Relaxed surfaces of PbO2 (P21/c)

Miller indices refer to the conventional cell with roughly a = 8.5 Å, b = 5.0 Å, c = 6.0 Å, beta = 102.6°. A slab's termination, or an adsorbate's site, needn't be the most stable one. Unless it was free, the lattice is the bulk crystal's, which may come from another functional.

A (11-1) slab (36 O and 18 Pb atoms), relaxed in r2SCAN with the first 18 atoms held:
54
Lattice="7.8027 0 0 3.1504 8.7124 0 0 0 25.0135" pbc="T T F"
Pb 0.693 1.16 10.94
Pb 4.594 1.16 10.94
O 4.838 7.938 10.87
O 7.501 3.095 11.009
O 6.549 0.298 11.395
O 8.782 6.101 11.438
O 5.757 5.547 12.382
O 4.769 2.663 12.505
Pb 3.748 4.588 12.542
Pb 7.659 4.585 12.53
O 7.281 8.465 12.534
O 1.211 0.818 13.034
O 1.85 3.728 13.005
Pb 5.383 7.604 12.997
Pb 9.274 7.608 13.009
O 3.373 6.646 13.157
O 7.234 3.182 14.144
O 8.151 6.092 14.101
O 2.945 1.95 7.147
O 8.344 7.518 7.19
Pb 10.752 8.652 7.202
Pb 3.684 0.124 7.615
O 5.008 7.792 7.69
O 4.242 4.891 7.811
O 8.914 4.391 8.53
Pb 3.101 3.428 8.728
O 7.903 1.529 8.798
O 2.672 7.316 8.941
Pb 6.973 3.447 8.986
O 5.127 2.385 9.163
Pb 4.606 6.389 9.323
Pb 8.594 6.47 9.273
O 6.613 5.513 9.353
O 7.389 8.279 9.593
O 2.641 1.995 10.32
O 3.578 4.836 10.463
O 6.23 0.396 14.481
Pb 1.381 2.334 14.584
Pb 5.264 2.369 14.677
O 4.292 4.283 14.671
O 5.513 7.175 15.079
O 3.279 1.467 15.165
O 1.711 4.092 16.197
Pb 8.013 5.892 16.196
O 0.828 1.085 16.285
O 10.072 6.761 16.297
Pb 4.362 5.679 16.378
Pb 6.683 0.1 16.557
Pb 5.822 8.666 16.595
O 5.782 1.94 16.727
O 6.343 4.899 16.851
O 7.758 7.907 17.044
O 2.739 4.121 17.062
O 4.596 7.385 17.708

A (21-1) slab (48 O and 24 Pb atoms), relaxed in r2SCAN:
72
Lattice="7.8027 0 0 -0.058 10.5291 0 0 0 26.0055" pbc="T T F"
O 1 7.19 7.257
O 7.224 9.811 7.345
O 4.395 0.458 7.427
O 2.577 3.013 7.659
O 7.48 4.165 7.68
O 5.659 7.027 8.109
Pb 5.37 9.304 8.146
Pb 1.212 9.078 8.214
O 3.329 8.376 8.332
Pb 4.356 2.28 8.485
Pb 0.684 2.539 8.517
Pb 7.636 6.066 8.592
Pb 3.751 6.306 8.858
O 1.605 0.539 8.985
O 6.471 1.801 9.144
O 4.717 4.361 9.277
O 1.897 5.507 9.477
O 0.241 8.005 9.799
O 5.502 9.549 10.266
O 4.065 1.597 10.498
O 1.209 2.777 10.585
O 7.241 5.309 10.632
O 4.339 6.625 10.896
Pb 6.098 0.966 11.146
Pb 2.168 0.901 11.157
O 2.528 9.288 11.263
Pb 5.311 4.715 11.407
Pb 1.4 4.763 11.465
O 0.189 0.086 11.631
Pb 0.511 8.464 11.835
Pb 4.44 8.535 11.883
O 6.251 2.872 12.089
O 3.375 4.116 12.172
O 1.513 6.657 12.5
O 6.416 7.854 12.588
O 4.96 10.483 12.766
O 2.406 1.317 13.24
O 0.95 3.945 13.418
O 5.853 5.143 13.505
O 3.991 7.684 13.834
O 1.115 8.928 13.917
Pb 2.926 3.265 14.122
Pb 6.855 3.336 14.171
O 7.235 1.184 14.374
Pb 5.966 7.036 14.54
Pb 2.055 7.085 14.599
O 4.838 2.512 14.743
Pb 5.256 0.369 14.849
Pb 1.326 0.304 14.86
O 3.027 5.175 15.109
O 0.125 6.49 15.374
O 6.157 9.023 15.42
O 3.301 10.203 15.508
O 1.864 2.251 15.739
O 7.125 3.795 16.206
O 5.469 6.293 16.528
O 2.649 7.439 16.729
O 0.895 9.999 16.862
O 5.819 0.732 17.02
Pb 3.615 5.493 17.147
Pb 7.532 5.734 17.414
Pb 6.682 9.261 17.488
Pb 3.01 9.52 17.521
O 4.037 3.424 17.674
Pb 6.154 2.722 17.791
Pb 1.996 2.496 17.86
O 1.707 4.772 17.896
O 7.688 7.635 18.325
O 4.789 8.787 18.346
O 3.029 0.813 18.579
O 0.142 1.989 18.66
O 6.366 4.609 18.749

A (102) slab (48 O and 24 Pb atoms), relaxed in r2SCAN:
72
Lattice="5.0034 0 0 0 19.2606 0 0 0 24.1732" pbc="T T F"
O 0.785 9.589 7.026
O 1.716 19.219 7.026
O 1.43 6.353 7.165
O 1.072 15.983 7.165
O 1.723 3.252 7.262
O 0.779 12.882 7.262
Pb 0.178 7.825 7.961
Pb 2.323 17.455 7.961
Pb 2.479 1.541 8.221
Pb 0.023 11.171 8.221
Pb 2.377 4.909 8.398
Pb 0.125 14.539 8.398
O 3.781 9.413 8.79
O 3.724 19.043 8.79
O 3.895 6.369 9.003
O 3.61 15.999 9.003
O 3.681 3.167 9.081
O 3.824 12.797 9.081
O 1.081 1.397 9.86
O 1.166 7.794 9.874
O 1.421 11.027 9.86
O 1.336 17.424 9.874
O 1.142 4.753 10.145
O 1.36 14.383 10.145
Pb 2.557 9.297 10.529
Pb 4.948 18.927 10.529
Pb 4.964 3.027 10.797
Pb 2.541 12.657 10.797
Pb 4.977 6.39 11.037
Pb 2.528 16.021 11.037
O 3.805 1.3 11.449
O 3.7 10.93 11.449
O 3.849 4.67 11.699
O 3.656 14.3 11.699
O 3.647 7.893 11.758
O 3.858 17.523 11.758
O 1.356 9.315 12.415
O 1.146 18.945 12.415
O 1.347 2.908 12.474
O 1.154 12.538 12.474
O 1.303 6.278 12.724
O 1.198 15.908 12.724
Pb 2.475 1.187 13.137
Pb 0.026 10.818 13.137
Pb 2.462 4.55 13.376
Pb 0.039 14.181 13.376
Pb 2.446 7.911 13.644
Pb 0.055 17.541 13.644
O 3.643 2.825 14.029
O 3.862 12.455 14.029
O 3.583 6.18 14.313
O 3.837 9.414 14.299
O 3.923 15.811 14.313
O 3.668 19.045 14.299
O 1.179 4.411 15.092
O 1.323 14.041 15.092
O 1.393 1.208 15.17
O 1.108 10.839 15.17
O 1.222 7.795 15.383
O 1.28 17.425 15.383
Pb 4.879 2.669 15.776
Pb 2.626 12.299 15.776
Pb 4.98 6.036 15.952
Pb 2.525 15.667 15.952
Pb 4.825 9.383 16.213
Pb 2.68 19.013 16.213
O 4.224 4.326 16.911
O 3.281 13.956 16.911
O 3.931 1.224 17.008
O 3.574 10.855 17.008
O 4.218 7.619 17.147
O 3.287 17.249 17.147

A (100) slab (24 O and 12 Pb atoms), relaxed in r2SCAN:
36
Lattice="5.0034 0 0 0 5.9873 0 0 0 30.2172" pbc="T T F"
O 4.143 1.647 7.178
O 3.362 4.64 7.178
Pb 2.696 2.962 8.14
Pb 4.809 5.955 8.14
O 1.57 1.283 8.911
O 0.932 4.276 8.911
O 3.554 2.768 10.091
O 3.951 5.762 10.091
Pb 2.478 1.094 10.942
Pb 0.024 4.087 10.942
O 1.069 2.428 11.868
O 1.432 5.422 11.868
O 3.609 0.777 12.795
O 3.896 3.77 12.795
Pb 4.976 2.102 13.746
Pb 2.529 5.096 13.746
O 1.317 0.732 14.685
O 1.185 3.726 14.685
O 3.819 2.604 15.532
O 3.686 5.598 15.532
Pb 2.474 1.234 16.471
Pb 0.027 4.227 16.471
O 1.107 2.559 17.422
O 1.394 5.553 17.422
O 3.571 0.908 18.349
O 3.934 3.902 18.349
Pb 4.98 2.242 19.275
Pb 2.525 5.236 19.275
O 1.053 0.568 20.126
O 1.449 3.562 20.126
O 4.072 2.053 21.306
O 3.433 5.047 21.306
Pb 0.195 0.374 22.077
Pb 2.307 3.368 22.077
O 1.641 1.689 23.04
O 0.86 4.683 23.04
